Relaxed structures from a DFT study of a single Mo adatom at a close-packed step, with Sn in every second site of its edge, of Mo(110)

They can include metastable forms and reference structures, such as a clean host or a free molecule. Learned potentials proposed many of the starting structures, and made any amorphous part.

A clean slab (Mo78Sn2), relaxed in r2SCAN+rVV10 with the first 40 atoms held:
80
Lattice="10.8887 0 0 0 11.7612 0 0 0 24.7" pbc="T T F"
Mo 0.907 3.36 2
Mo 3.63 3.36 2
Mo 6.352 3.36 2
Mo 9.074 3.36 2
Mo 1.815 0.84 2.485
Mo 4.537 0.84 2.485
Mo 7.259 0.84 2.485
Mo 9.981 0.84 2.485
Mo 0 10.081 2.97
Mo 2.722 10.081 2.97
Mo 5.444 10.081 2.97
Mo 8.166 10.081 2.97
Mo 0.907 7.561 3.455
Mo 3.63 7.561 3.455
Mo 6.352 7.561 3.455
Mo 9.074 7.561 3.455
Mo 1.815 5.04 3.94
Mo 4.537 5.04 3.94
Mo 7.259 5.04 3.94
Mo 9.981 5.04 3.94
Mo 0 2.52 4.425
Mo 2.722 2.52 4.425
Mo 5.444 2.52 4.425
Mo 8.166 2.52 4.425
Mo 0.907 0 4.91
Mo 3.63 0 4.91
Mo 6.352 0 4.91
Mo 9.074 0 4.91
Mo 1.815 9.241 5.395
Mo 4.537 9.241 5.395
Mo 7.259 9.241 5.395
Mo 9.981 9.241 5.395
Mo 0 6.721 5.88
Mo 2.722 6.721 5.88
Mo 5.444 6.721 5.88
Mo 8.166 6.721 5.88
Mo 0.907 4.2 6.365
Mo 3.63 4.2 6.365
Mo 6.352 4.2 6.365
Mo 9.074 4.2 6.365
Mo 1.795 1.653 6.876
Mo 4.524 1.655 6.864
Mo 7.24 1.653 6.876
Mo 9.968 1.655 6.864
Mo 2.688 10.909 7.361
Mo 5.419 10.906 7.36
Mo 8.132 10.909 7.361
Mo 10.863 10.906 7.36
Mo 0.893 8.389 7.83
Mo 3.606 8.392 7.835
Mo 6.337 8.389 7.83
Mo 9.051 8.392 7.835
Mo 1.793 5.878 8.314
Mo 4.514 5.886 8.312
Mo 7.238 5.878 8.314
Mo 9.959 5.886 8.312
Mo 0.003 3.361 8.766
Mo 2.751 3.354 8.77
Mo 5.448 3.361 8.766
Mo 8.195 3.354 8.77
Mo 0.891 0.844 9.33
Mo 3.608 0.808 9.302
Mo 6.336 0.844 9.33
Mo 9.052 0.808 9.302
Mo 1.836 10.083 9.693
Mo 4.556 10.056 9.689
Mo 7.281 10.083 9.693
Mo 10 10.056 9.689
Mo 2.703 7.541 10.181
Mo 8.148 7.541 10.181
Mo 0.01 7.551 10.16
Mo 5.455 7.551 10.16
Mo 0.889 5.003 10.607
Mo 6.333 5.003 10.607
Mo 3.608 5.084 10.603
Mo 9.053 5.084 10.603
Mo 2.06 2.59 10.988
Mo 7.504 2.59 10.988
Sn 4.794 2.455 11.481
Sn 10.239 2.455 11.481

A clean slab (Mo78Sn2), relaxed in PBEsol with the first 40 atoms held:
80
Lattice="10.8412 0 0 0 11.7099 0 0 0 24.5923" pbc="T T F"
Mo 0.903 3.346 1.991
Mo 3.614 3.346 1.991
Mo 6.324 3.346 1.991
Mo 9.034 3.346 1.991
Mo 1.807 0.836 2.474
Mo 4.517 0.836 2.474
Mo 7.228 0.836 2.474
Mo 9.938 0.836 2.474
Mo 0 10.037 2.957
Mo 2.71 10.037 2.957
Mo 5.421 10.037 2.957
Mo 8.131 10.037 2.957
Mo 0.903 7.528 3.44
Mo 3.614 7.528 3.44
Mo 6.324 7.528 3.44
Mo 9.034 7.528 3.44
Mo 1.807 5.018 3.923
Mo 4.517 5.018 3.923
Mo 7.228 5.018 3.923
Mo 9.938 5.018 3.923
Mo 0 2.509 4.406
Mo 2.71 2.509 4.406
Mo 5.421 2.509 4.406
Mo 8.131 2.509 4.406
Mo 0.903 0 4.889
Mo 3.614 0 4.889
Mo 6.324 0 4.889
Mo 9.034 0 4.889
Mo 1.807 9.201 5.372
Mo 4.517 9.201 5.372
Mo 7.228 9.201 5.372
Mo 9.938 9.201 5.372
Mo 0 6.691 5.855
Mo 2.71 6.691 5.855
Mo 5.421 6.691 5.855
Mo 8.131 6.691 5.855
Mo 0.903 4.182 6.337
Mo 3.614 4.182 6.337
Mo 6.324 4.182 6.337
Mo 9.034 4.182 6.337
Mo 1.787 1.647 6.843
Mo 7.207 1.647 6.843
Mo 4.504 1.65 6.832
Mo 9.924 1.65 6.832
Mo 2.678 10.865 7.326
Mo 5.398 10.863 7.325
Mo 8.098 10.865 7.326
Mo 10.818 10.863 7.325
Mo 0.89 8.356 7.792
Mo 3.593 8.357 7.797
Mo 6.311 8.356 7.792
Mo 9.013 8.357 7.797
Mo 1.786 5.851 8.274
Mo 4.497 5.86 8.27
Mo 7.207 5.851 8.274
Mo 9.918 5.86 8.27
Mo 0.001 3.342 8.725
Mo 2.737 3.338 8.723
Mo 5.422 3.342 8.725
Mo 8.157 3.338 8.723
Mo 0.889 0.84 9.287
Mo 3.593 0.804 9.254
Mo 6.309 0.84 9.287
Mo 9.013 0.804 9.254
Mo 1.825 10.034 9.646
Mo 4.535 10.011 9.64
Mo 7.245 10.034 9.646
Mo 9.956 10.011 9.64
Mo 0.009 7.513 10.112
Mo 2.692 7.509 10.127
Mo 5.43 7.513 10.112
Mo 8.113 7.509 10.127
Mo 3.599 5.058 10.55
Mo 9.02 5.058 10.55
Mo 0.89 4.982 10.556
Mo 6.31 4.982 10.556
Mo 2.053 2.588 10.932
Mo 7.473 2.588 10.932
Sn 4.775 2.437 11.434
Sn 10.196 2.437 11.434

A clean slab (Mo78Sn2), relaxed in RPBE with the first 40 atoms held:
80
Lattice="10.9981 0 0 0 11.8794 0 0 0 24.9482" pbc="T T F"
Mo 0.916 3.394 2.02
Mo 3.666 3.394 2.02
Mo 6.415 3.394 2.02
Mo 9.165 3.394 2.02
Mo 1.833 0.849 2.51
Mo 4.583 0.849 2.51
Mo 7.332 0.849 2.51
Mo 10.082 0.849 2.51
Mo 0 10.182 3
Mo 2.75 10.182 3
Mo 5.499 10.182 3
Mo 8.249 10.182 3
Mo 0.916 7.637 3.49
Mo 3.666 7.637 3.49
Mo 6.415 7.637 3.49
Mo 9.165 7.637 3.49
Mo 1.833 5.091 3.98
Mo 4.583 5.091 3.98
Mo 7.332 5.091 3.98
Mo 10.082 5.091 3.98
Mo 0 2.546 4.47
Mo 2.75 2.546 4.47
Mo 5.499 2.546 4.47
Mo 8.249 2.546 4.47
Mo 0.916 0 4.959
Mo 3.666 0 4.959
Mo 6.415 0 4.959
Mo 9.165 0 4.959
Mo 1.833 9.334 5.449
Mo 4.583 9.334 5.449
Mo 7.332 9.334 5.449
Mo 10.082 9.334 5.449
Mo 0 6.788 5.939
Mo 2.75 6.788 5.939
Mo 5.499 6.788 5.939
Mo 8.249 6.788 5.939
Mo 0.916 4.243 6.429
Mo 3.666 4.243 6.429
Mo 6.415 4.243 6.429
Mo 9.165 4.243 6.429
Mo 1.81 1.671 6.944
Mo 4.567 1.673 6.933
Mo 7.309 1.671 6.944
Mo 10.066 1.673 6.933
Mo 2.713 11.021 7.435
Mo 5.472 11.017 7.432
Mo 8.212 11.021 7.435
Mo 10.971 11.017 7.432
Mo 0.902 8.475 7.909
Mo 3.643 8.477 7.913
Mo 6.401 8.475 7.909
Mo 9.142 8.477 7.913
Mo 1.812 5.936 8.398
Mo 4.562 5.945 8.395
Mo 7.311 5.936 8.398
Mo 10.061 5.945 8.395
Mo 0.003 3.394 8.86
Mo 2.779 3.388 8.857
Mo 5.502 3.394 8.86
Mo 8.278 3.388 8.857
Mo 3.649 0.82 9.386
Mo 9.148 0.82 9.386
Mo 0.904 0.858 9.419
Mo 6.403 0.858 9.419
Mo 1.852 10.186 9.78
Mo 4.601 10.16 9.776
Mo 7.351 10.186 9.78
Mo 10.1 10.16 9.776
Mo 0.013 7.626 10.255
Mo 2.733 7.616 10.272
Mo 5.512 7.626 10.255
Mo 8.232 7.616 10.272
Mo 0.903 5.053 10.705
Mo 3.657 5.133 10.701
Mo 6.402 5.053 10.705
Mo 9.156 5.133 10.701
Mo 2.091 2.62 11.093
Mo 7.59 2.62 11.093
Sn 4.854 2.462 11.64
Sn 10.354 2.462 11.64
